Relaxed structures from a DFT study of an ordered alloy with S on 1 of 8 P sites in InP (F-43m); neutral In8P7S cell of symmetry F-43m, in shear on (111) along [11-2]

They can include metastable forms, forms that only their symmetry keeps from distorting, and reference structures, such as a clean host or a free molecule. Many lattices were held, and may come from another functional.

The crystal with its guest (In8P7S), relaxed in RPBE with its shear strain held at 21% and its other strains free:
{"group": "Cm", "cell": {"a": 14.16, "b": 8.695, "c": 9.387, "beta": 131.03}, "sites": [["In", "2a", 0.4964, 0.5, 0.9859], ["In", "2a", 0.4965, 0, 0.993], ["In", "2a", 0.4968, 0, 0.4996], ["In", "2a", 0.4972, 0.5, 0.5076], ["In", "4b", 0.2438, 0.2414, 0.9935], ["In", "4b", 0.2442, 0.2471, 0.4937], ["P", "2a", 0.373, 0.5, 0.6234], ["P", "2a", 0.379, 0, 0.6292], ["P", "2a", 0.3862, 0, 0.1365], ["P", "4b", 0.1293, 0.2499, 0.129], ["P", "4b", 0.1298, 0.2501, 0.6306], ["S", "2a", 0.3807, 0.5, 0.1312]]}

The crystal with its guest (In8P7S), relaxed in RPBE with its shear strain held at 24.5% and its other strains free:
{"group": "Cm", "cell": {"a": 14.067, "b": 8.716, "c": 9.511, "beta": 132.17}, "sites": [["In", "2a", 0.4949, 0, 0.9911], ["In", "2a", 0.4951, 0, 0.4983], ["In", "2a", 0.4963, 0.5, 0.9853], ["In", "2a", 0.497, 0.5, 0.5081], ["In", "4b", 0.2427, 0.2472, 0.4923], ["In", "4b", 0.2429, 0.2412, 0.9926], ["P", "2a", 0.3734, 0.5, 0.6237], ["P", "2a", 0.3794, 0, 0.6296], ["P", "2a", 0.3881, 0, 0.1384], ["P", "4b", 0.1304, 0.2503, 0.13], ["P", "4b", 0.1308, 0.2504, 0.6316], ["S", "2a", 0.3821, 0.5, 0.1325]]}

The crystal with its guest (In8P7S), relaxed in RPBE with its shear strain held at 28% and its other strains free:
{"group": "Cm", "cell": {"a": 13.984, "b": 8.737, "c": 9.635, "beta": 133.33}, "sites": [["In", "2a", 0.4929, 0, 0.989], ["In", "2a", 0.493, 0, 0.4965], ["In", "2a", 0.4966, 0.5, 0.9853], ["In", "2a", 0.497, 0.5, 0.5084], ["In", "4b", 0.2413, 0.2476, 0.4911], ["In", "4b", 0.2419, 0.2415, 0.9918], ["P", "2a", 0.3742, 0.5, 0.6244], ["P", "2a", 0.3798, 0, 0.6299], ["P", "2a", 0.3897, 0, 0.1398], ["P", "4b", 0.1316, 0.2508, 0.131], ["P", "4b", 0.1319, 0.2509, 0.6326], ["S", "2a", 0.3835, 0.5, 0.1337]]}

The crystal with its guest (In8P7S), relaxed in RPBE with its shear strain held at 31.5% and its other strains free:
{"group": "Cm", "cell": {"a": 13.911, "b": 8.756, "c": 9.76, "beta": 134.5}, "sites": [["In", "2a", 0.491, 0, 0.9873], ["In", "2a", 0.4911, 0, 0.4948], ["In", "2a", 0.4966, 0.5, 0.9851], ["In", "2a", 0.4966, 0.5, 0.5079], ["In", "4b", 0.24, 0.2481, 0.49], ["In", "4b", 0.2406, 0.2418, 0.9906], ["P", "2a", 0.3756, 0.5, 0.6256], ["P", "2a", 0.3804, 0, 0.6305], ["P", "2a", 0.3912, 0, 0.1413], ["P", "4b", 0.1329, 0.2512, 0.1323], ["P", "4b", 0.133, 0.2512, 0.6336], ["S", "2a", 0.3846, 0.5, 0.1345]]}

The crystal with its guest (In8P7S), relaxed in RPBE with its shear strain held at 35% and its other strains free:
{"group": "Cm", "cell": {"a": 13.818, "b": 8.772, "c": 9.675, "beta": 134.33}, "sites": [["In", "2a", 0.0036, 0, 0.5141], ["In", "2a", 0.0108, 0.5, 0.5155], ["In", "2a", 0.4893, 0.5, 0.9936], ["In", "2a", 0.4964, 0, 0.0068], ["In", "4b", 0.25, 0.2585, 0.5112], ["In", "4b", 0.2501, 0.2485, 0.0112], ["P", "2a", 0.2499, 0.5, 0.3569], ["P", "2a", 0.25, 0, 0.8684], ["P", "2a", 0.25, 0.5, 0.8725], ["P", "4b", 0.0005, 0.2488, 0.3662], ["P", "4b", 0.4995, 0.2487, 0.865], ["S", "2a", 0.25, 0, 0.3649]]}

The crystal with its guest (In8P7S), relaxed in RPBE with its shear strain held at 38.5% and its other strains free:
{"group": "Cm", "cell": {"a": 13.723, "b": 8.783, "c": 9.434, "beta": 133.16}, "sites": [["In", "2a", 0.0036, 0, 0.5159], ["In", "2a", 0.0097, 0.5, 0.5163], ["In", "2a", 0.4903, 0.5, 0.9959], ["In", "2a", 0.4966, 0, 0.0085], ["In", "4b", 0.25, 0.2592, 0.5135], ["In", "4b", 0.2504, 0.249, 0.0124], ["P", "2a", 0.2498, 0.5, 0.3545], ["P", "2a", 0.2499, 0.5, 0.8699], ["P", "2a", 0.2499, 0, 0.8668], ["P", "4b", 0.0003, 0.2488, 0.3647], ["P", "4b", 0.4995, 0.2487, 0.8632], ["S", "2a", 0.2498, 0, 0.3646]]}

The crystal with its guest (In8P7S), relaxed in RPBE with its shear strain held at 49% and its other strains free:
{"group": "Cm", "cell": {"a": 13.51, "b": 8.691, "c": 8.751, "beta": 129.58}, "sites": [["In", "2a", 0.0012, 0.5, 0.5169], ["In", "2a", 0.0051, 0, 0.5283], ["In", "2a", 0.4961, 0, 0.0167], ["In", "2a", 0.4983, 0.5, 0.0104], ["In", "4b", 0.2496, 0.2649, 0.5254], ["In", "4b", 0.2513, 0.2557, 0.0167], ["P", "2a", 0.2493, 0.5, 0.341], ["P", "2a", 0.2498, 0.5, 0.8464], ["P", "2a", 0.2505, 0, 0.8636], ["P", "4b", 0.0004, 0.2518, 0.8553], ["P", "4b", 0.4992, 0.2517, 0.3577], ["S", "2a", 0.2487, 0, 0.3666]]}

The crystal with its guest (In8P7S), relaxed in RPBE with its shear strain held at 42% and its other strains free:
{"group": "Cm", "cell": {"a": 13.635, "b": 8.777, "c": 9.197, "beta": 131.96}, "sites": [["In", "2a", 0.0041, 0, 0.5199], ["In", "2a", 0.0081, 0.5, 0.5154], ["In", "2a", 0.4919, 0.5, 0.9985], ["In", "2a", 0.4962, 0, 0.0114], ["In", "4b", 0.2501, 0.2599, 0.5161], ["In", "4b", 0.2505, 0.2509, 0.0137], ["P", "2a", 0.2496, 0.5, 0.3512], ["P", "2a", 0.2498, 0.5, 0.8645], ["P", "2a", 0.2499, 0, 0.8666], ["P", "4b", 0.0002, 0.2482, 0.3629], ["P", "4b", 0.4995, 0.2482, 0.8614], ["S", "2a", 0.2496, 0, 0.3641]]}

The crystal with its guest (In8P7S), relaxed in RPBE with its shear strain held at 47.25% and its other strains free:
{"group": "Cm", "cell": {"a": 13.539, "b": 8.729, "c": 8.864, "beta": 130.17}, "sites": [["In", "2a", 0.0039, 0, 0.5248], ["In", "2a", 0.0041, 0.5, 0.517], ["In", "2a", 0.4954, 0.5, 0.0044], ["In", "2a", 0.4971, 0, 0.0158], ["In", "4b", 0.2496, 0.262, 0.5226], ["In", "4b", 0.2513, 0.2531, 0.0157], ["P", "2a", 0.2494, 0.5, 0.3467], ["P", "2a", 0.2499, 0.5, 0.8541], ["P", "2a", 0.2504, 0, 0.863], ["P", "4b", 0.0003, 0.2521, 0.8571], ["P", "4b", 0.4993, 0.2517, 0.3593], ["S", "2a", 0.2489, 0, 0.3649]]}

The crystal with its guest (In8P7S), relaxed in RPBE with its shear strain held at 45.5% and its other strains free:
{"group": "Cm", "cell": {"a": 13.565, "b": 8.751, "c": 8.971, "beta": 130.76}, "sites": [["In", "2a", 0.0045, 0, 0.5238], ["In", "2a", 0.0052, 0.5, 0.5154], ["In", "2a", 0.4945, 0.5, 0.0029], ["In", "2a", 0.4964, 0, 0.0143], ["In", "4b", 0.25, 0.2617, 0.5201], ["In", "4b", 0.2508, 0.2529, 0.0149], ["P", "2a", 0.2496, 0.5, 0.857], ["P", "2a", 0.2496, 0.5, 0.3474], ["P", "2a", 0.2501, 0, 0.8653], ["P", "4b", 0.4998, 0.252, 0.3607], ["P", "4b", 0.4999, 0.248, 0.8589], ["S", "2a", 0.2492, 0, 0.3647]]}
